Relaxed point defects in BaSiAg2S4 (I-42m)

Each is one defect in a periodic cell, named by the atoms that it adds and removes. Nearby atoms may have rearranged, and its site needn't be the most stable one. Unless it was free, the lattice is the bulk crystal's, which may come from another functional.

One S vacancy (Ag16Ba8S31Si8), relaxed in HSE06:
63
Lattice="6.7594 6.7594 -8.1355 6.7594 6.7594 8.1355 6.7594 -6.7594 8.1355" pbc="T T T"
S 5.575 5.557 -5.386
Si 6.954 6.799 -4.294
Ba 3.405 3.398 -4.085
S 7.97 5.477 -2.903
Ag 10.09 6.739 -2.165
Ag 6.741 3.382 -2.044
S 8.899 2.161 -1.17
S 11.397 4.623 -1.223
S 11.372 11.374 -1.245
S 4.607 4.534 -1.016
Ba 6.778 6.761 -0.061
Si 10.17 3.393 0.004
Ba 6.647 0.002 0.06
S 11.414 2.099 1.197
S 8.943 4.616 1.234
S 11.371 8.918 1.201
S 4.194 1.907 1.424
Ag 13.46 3.339 1.82
Ag 13.547 10.15 1.893
Ag 10.142 6.775 2.012
Ag 10.123 -0.036 2.062
Ag 6.77 3.395 2.332
Ag 2.096 0.857 2.454
S 7.958 1.255 2.819
S 5.517 -1.229 2.85
S 12.268 5.547 2.855
S 14.743 7.998 2.857
Ba 3.359 -3.33 4.013
Si 6.754 -0.021 4.055
Ba 10.192 3.368 4.057
Si 13.5 6.774 4.075
Ba 16.915 3.509 4.165
S 12.392 1.233 5.092
S 7.972 5.497 5.209
S 8.054 -1.189 5.284
S 5.506 1.215 5.278
S 14.711 5.544 5.324
S 12.265 8.019 5.294
Ag 6.731 -3.35 6.013
Ag 10.296 -0.02 6.017
Ag 6.799 3.322 6.042
Ag 13.476 3.363 6.043
Ag 10.1 6.758 6.09
Ag 16.853 6.791 6.136
S 8.835 -4.609 6.865
S 8.959 2.116 6.884
S 15.663 2.158 6.887
S 11.358 4.629 6.897
Ba 6.704 6.686 8.001
Ba 6.755 0.027 8.119
Si 10.116 3.406 8.13
Si 16.887 3.388 8.122
Si 10.019 -3.477 8.227
S 11.367 2.156 9.322
S 15.649 4.619 9.33
S 8.887 4.666 9.325
S 8.792 -2.213 9.435
Ag 10.103 0.035 10.152
Ag 13.495 3.411 10.33
S 12.263 -1.248 10.905
S 14.735 1.243 10.946
Si 13.499 -0.007 12.145
S 12.248 1.217 13.348
